Relaxed point defects in Pa2PNi9 (Pmmm)

Each is one defect in a periodic cell, named by the atoms that it adds and removes. Nearby atoms may have rearranged, and its site needn't be the most stable one. Unless it was free, the lattice is the bulk crystal's, which may come from another functional.

One interstitial He atom (HeNi36P4Pa8), relaxed in r2SCAN with the lattice free:
49
Lattice="-4.8828 -0.0001 -8.0289 4.8829 0.0002 -8.0289 -4.883 -8.036 0.0001" pbc="T T T"
Ni -3.75 -6.229 -14.096
He -2.476 -4.071 -14.108
Ni -1.191 -1.905 -14.096
Ni -2.47 -6.768 -12.091
Ni -4.895 -5.427 -12.094
Ni -0.043 -2.702 -12.094
Ni -2.469 -1.36 -12.091
Pa -0.028 -0.046 -12.083
Pa -2.469 -4.064 -11.732
Ni -6.129 -6.138 -10.095
Ni -3.693 -6.139 -10.069
Ni -1.246 -6.138 -10.069
Ni -4.908 -4.064 -10.082
Ni -0.03 -4.064 -10.082
Ni -3.693 -1.99 -10.069
Ni -1.245 -1.99 -10.069
Ni 1.19 -1.991 -10.094
P -2.469 -0.046 -10.081
P 2.413 -0.046 -10.081
Ni -7.352 -6.767 -8.072
Ni -2.47 -6.833 -8.074
Ni -4.926 -5.427 -8.069
Ni -0.013 -5.427 -8.069
Ni -4.926 -2.702 -8.069
Ni -0.012 -2.702 -8.069
Ni 2.414 -1.361 -8.072
Ni -2.47 -1.296 -8.074
Pa -0.028 -0.047 -8.08
Pa -2.469 -4.065 -7.97
Ni -6.073 -6.227 -6.067
Ni -3.687 -6.16 -6.067
Ni -1.254 -6.16 -6.067
Ni -4.795 -4.065 -6.067
Ni -0.147 -4.065 -6.067
Ni -3.686 -1.97 -6.067
Ni -1.252 -1.969 -6.067
Ni 1.134 -1.903 -6.067
P -2.469 -0.045 -6.067
P 2.414 -0.049 -6.067
Pa -2.469 -4.065 -4.176
Ni -2.47 -6.833 -4.06
Ni -4.926 -5.427 -4.065
Ni -0.012 -2.702 -4.066
Ni -2.47 -1.296 -4.06
Pa -0.028 -0.047 -4.054
Ni -3.694 -6.139 -2.065
Ni -1.245 -1.99 -2.066
Pa -2.469 -4.064 -0.418
Pa -0.028 -0.047 -0.051
